Relaxed structures from a DFT study of atomic Si on the Ru(0001) surface; 1.7 Si atoms/nm²

They can include metastable forms, forms that only their symmetry keeps from distorting, and reference structures, such as a clean host or a free molecule. Many lattices were held, and may come from another functional. Learned potentials proposed many of the starting structures, and made any amorphous part.

A slab (54 Ru and 1 Si atoms), relaxed in rev-vdW-DF2 with the first 18 atoms held:
55
Lattice="8.127 0 0 -4.0635 7.0382 0 0 0 24.2" pbc="T T F"
Ru 0 1.564 5.5
Ru 2.709 1.564 5.5
Ru 5.418 1.564 5.5
Ru -1.355 3.91 5.5
Ru 1.354 3.91 5.5
Ru 4.064 3.91 5.5
Ru -2.709 6.256 5.5
Ru 0 6.256 5.5
Ru 2.709 6.256 5.5
Ru 1.355 0.782 7.637
Ru 4.064 0.782 7.637
Ru 6.772 0.782 7.637
Ru 0 3.128 7.637
Ru 2.709 3.128 7.637
Ru 5.418 3.128 7.637
Ru -1.355 5.474 7.637
Ru 1.355 5.474 7.637
Ru 4.064 5.474 7.637
Ru 0 6.256 9.746
Ru 0 1.564 9.753
Ru 2.711 1.564 9.756
Ru 5.416 1.564 9.757
Ru -1.356 3.912 9.757
Ru 1.355 3.912 9.757
Ru 4.063 3.91 9.752
Ru -2.708 6.254 9.756
Ru 2.708 6.254 9.756
Ru 1.356 0.781 11.908
Ru 4.063 0.777 11.931
Ru 6.771 0.781 11.908
Ru 0 3.129 11.908
Ru 2.708 3.127 11.921
Ru 5.418 3.127 11.921
Ru -1.351 5.475 11.931
Ru 1.351 5.476 11.93
Ru 4.063 5.474 11.921
Ru 0 1.563 14.074
Ru 2.7 1.561 14.055
Ru 5.426 1.562 14.055
Ru -1.35 3.902 14.055
Ru 1.349 3.902 14.055
Ru 4.063 3.909 14.052
Ru -2.712 6.263 14.055
Ru 0 6.255 14.076
Ru 2.712 6.263 14.055
Ru 1.331 0.794 16.117
Ru 6.796 0.795 16.117
Ru 0 3.1 16.117
Ru 2.712 3.128 16.116
Ru 5.414 3.128 16.116
Ru 4.063 5.469 16.116
Ru 4.063 0.864 16.151
Ru -1.427 5.432 16.151
Ru 1.426 5.431 16.151
Si 0 6.255 17.848

A slab (54 Ru and 1 Si atoms), relaxed in rev-vdW-DF2 with the first 18 atoms held:
55
Lattice="8.127 0 0 -4.0635 7.0382 0 0 0 24.2" pbc="T T F"
Ru 0 1.564 5.5
Ru 2.709 1.564 5.5
Ru 5.418 1.564 5.5
Ru -1.355 3.91 5.5
Ru 1.354 3.91 5.5
Ru 4.064 3.91 5.5
Ru -2.709 6.256 5.5
Ru 0 6.256 5.5
Ru 2.709 6.256 5.5
Ru 1.355 0.782 7.637
Ru 4.064 0.782 7.637
Ru 6.772 0.782 7.637
Ru 0 3.128 7.637
Ru 2.709 3.128 7.637
Ru 5.418 3.128 7.637
Ru -1.355 5.474 7.637
Ru 1.355 5.474 7.637
Ru 4.064 5.474 7.637
Ru 0 1.565 9.754
Ru 2.707 1.563 9.758
Ru 5.42 1.563 9.758
Ru -1.353 3.911 9.756
Ru 1.353 3.911 9.756
Ru 4.063 3.912 9.758
Ru -2.708 6.255 9.754
Ru 0 6.254 9.756
Ru 2.708 6.255 9.754
Ru 1.357 0.784 11.919
Ru 4.064 0.781 11.92
Ru 6.77 0.784 11.919
Ru 0 3.129 11.933
Ru 2.709 3.128 11.92
Ru 5.418 3.128 11.92
Ru -1.354 5.474 11.933
Ru 1.354 5.474 11.933
Ru 4.063 5.471 11.919
Ru 0 1.559 14.043
Ru -2.714 6.259 14.043
Ru 2.713 6.259 14.043
Ru 2.706 1.562 14.063
Ru 5.421 1.562 14.063
Ru -1.355 3.91 14.06
Ru 1.355 3.91 14.06
Ru 4.064 3.914 14.063
Ru 0 6.257 14.06
Ru 1.359 0.785 16.109
Ru 4.064 0.807 16.122
Ru 6.768 0.785 16.109
Ru 2.73 3.116 16.122
Ru 5.397 3.116 16.122
Ru 4.063 5.469 16.108
Ru 0 3.101 16.159
Ru -1.378 5.489 16.159
Ru 1.378 5.488 16.159
Si -0.001 4.693 17.953

A slab (54 Ru and 1 Si atoms), relaxed in rev-vdW-DF2 with the first 18 atoms held:
55
Lattice="8.127 0 0 -4.0635 7.0382 0 0 0 24.2" pbc="T T F"
Ru 0 1.564 5.5
Ru 2.709 1.564 5.5
Ru 5.418 1.564 5.5
Ru -1.355 3.91 5.5
Ru 1.354 3.91 5.5
Ru 4.064 3.91 5.5
Ru -2.709 6.256 5.5
Ru 0 6.256 5.5
Ru 2.709 6.256 5.5
Ru 1.355 0.782 7.637
Ru 4.064 0.782 7.637
Ru 6.772 0.782 7.637
Ru 0 3.128 7.637
Ru 2.709 3.128 7.637
Ru 5.418 3.128 7.637
Ru -1.355 5.474 7.637
Ru 1.355 5.474 7.637
Ru 4.064 5.474 7.637
Ru 0 1.566 9.761
Ru 2.707 1.567 9.756
Ru 5.419 1.567 9.756
Ru -1.356 3.911 9.764
Ru 1.356 3.911 9.764
Ru 4.063 3.911 9.752
Ru -2.711 6.255 9.753
Ru 0 6.255 9.751
Ru 2.711 6.254 9.753
Ru 1.355 0.789 11.912
Ru 4.063 0.786 11.917
Ru 6.771 0.788 11.911
Ru 0 3.131 11.931
Ru 2.711 3.132 11.925
Ru 5.416 3.131 11.925
Ru -1.348 5.481 11.907
Ru 1.347 5.48 11.907
Ru 4.064 5.474 11.941
Ru -2.704 6.255 14.034
Ru 2.702 6.254 14.034
Ru 0 1.567 14.056
Ru 2.705 1.565 14.053
Ru 5.422 1.564 14.053
Ru -1.35 3.916 14.059
Ru 1.349 3.916 14.059
Ru 4.064 3.923 14.059
Ru -0.001 6.256 14.076
Ru 4.062 0.76 16.106
Ru 6.743 0.848 16.13
Ru 1.382 0.85 16.13
Ru -0.001 3.13 16.133
Ru -1.3 5.481 16.146
Ru 1.297 5.481 16.146
Si 4.064 5.765 16.088
Ru 2.63 3.086 16.161
Ru 5.498 3.083 16.16
Ru 4.066 4.182 17.711

A slab (54 Ru and 1 Si atoms), relaxed in rev-vdW-DF2 with the first 18 atoms held:
55
Lattice="8.127 0 0 -4.0635 7.0382 0 0 0 24.2" pbc="T T F"
Ru 0 1.564 5.5
Ru 2.709 1.564 5.5
Ru 5.418 1.564 5.5
Ru -1.355 3.91 5.5
Ru 1.354 3.91 5.5
Ru 4.064 3.91 5.5
Ru -2.709 6.256 5.5
Ru 0 6.256 5.5
Ru 2.709 6.256 5.5
Ru 1.355 0.782 7.637
Ru 4.064 0.782 7.637
Ru 6.772 0.782 7.637
Ru 0 3.128 7.637
Ru 2.709 3.128 7.637
Ru 5.418 3.128 7.637
Ru -1.355 5.474 7.637
Ru 1.355 5.474 7.637
Ru 4.064 5.474 7.637
Ru 2.709 1.563 9.744
Ru -1.355 3.909 9.75
Ru 2.705 6.256 9.745
Ru -0.004 1.564 9.751
Ru 5.419 1.564 9.786
Ru 1.352 3.914 9.758
Ru 4.062 3.912 9.751
Ru -2.711 6.252 9.753
Ru 0.003 6.254 9.752
Ru 1.35 0.777 11.898
Ru 4.064 0.787 11.924
Ru 6.767 0.781 11.925
Ru 0.004 3.128 11.915
Ru 2.701 3.13 11.89
Ru 5.415 3.125 11.923
Ru -1.36 5.475 11.918
Ru 1.356 5.473 11.924
Ru 4.062 5.479 11.924
Ru 0.02 1.571 14.047
Si 5.387 1.561 14.006
Ru -1.327 3.919 14.044
Ru 4.031 3.924 14.04
Ru -0.018 6.215 14.047
Ru 2.671 1.574 14.054
Ru 1.355 3.911 14.058
Ru 2.707 6.23 14.077
Ru -2.713 6.257 14.055
Ru 1.374 0.796 16.12
Ru 4.064 0.798 16.06
Ru 6.745 0.872 16.139
Ru 0.021 3.125 16.119
Ru 2.699 3.1 16.118
Ru 5.416 3.089 16.065
Ru -1.346 5.466 16.112
Ru 1.264 5.41 16.19
Ru 4.162 5.388 16.159
Ru 2.738 6.271 17.86
